Relaxed structures: P-6m2 WN(10-10) on Fm-3m CaS(100)

2 cells of WN(10-10) on 1 of CaS(100), with [1-213] along [011]; the film is strained by −0.1% and −1.6% in the plane and +1.0% along its normal. The learned potential PET-MAD placed the film on the substrate, for up to three pairs of terminations. DFT then relaxed up to 6 Å on each side of the interface, with the rest of the substrate held and the rest of the film rigid, and the same atoms of each slab alone.

The interface (7 Ca, 10 N, 7 S and 10 W atoms), relaxed in r2SCAN+rVV10:
34
Lattice="4.0193 0 0 0 4.0193 0 0 0 44.8" pbc="T T F"
S 2.013 2.008 7.113
Ca 0.003 4.017 7.195
Ca 2.012 2.009 9.953
S 0.001 4.019 9.988
Ca 0 0 12.811
S 2.01 2.01 12.811
S 0 0 15.653
Ca 2.01 2.01 15.653
Ca 0 0 18.495
S 2.01 2.01 18.495
Ca 2.013 2.007 21.33
S 0.003 4.016 21.335
Ca 4 0.006 24.15
S 2.016 2.005 24.151
N 3.611 0.177 27.109
N 1.578 2.198 27.2
W 1.592 0.181 27.876
W 3.599 2.191 27.872
N 0.581 1.184 29.546
N 2.599 3.199 29.545
W 2.595 1.187 30.332
W 0.586 3.196 30.326
N 3.599 0.177 31.987
N 1.589 2.187 31.987
W 1.591 0.18 32.82
W 3.6 2.19 32.82
N 0.586 1.182 34.464
N 2.596 3.191 34.464
W 2.597 1.182 35.315
W 0.588 3.192 35.315
N 3.6 0.176 36.976
N 1.59 2.185 36.976
W 1.59 0.177 37.7
W 3.599 2.187 37.7

The strained slab of P-6m2 WN(10-10) alone (10 N and 10 W atoms), relaxed in r2SCAN+rVV10:
20
Lattice="4.0193 0 0 0 4.0193 0 0 0 24" pbc="T T F"
N 3.603 0.18 6.719
N 1.594 2.19 6.719
W 1.593 0.18 7.436
W 3.603 2.189 7.436
N 0.588 1.185 9.103
N 2.598 3.194 9.103
W 2.598 1.185 9.884
W 0.589 3.194 9.884
N 3.6 0.178 11.544
N 1.59 2.187 11.544
W 1.592 0.18 12.377
W 3.602 2.19 12.377
N 0.588 1.182 14.021
N 2.597 3.192 14.021
W 2.599 1.182 14.872
W 0.589 3.192 14.872
N 3.601 0.176 16.533
N 1.592 2.186 16.533
W 1.591 0.178 17.258
W 3.601 2.187 17.258
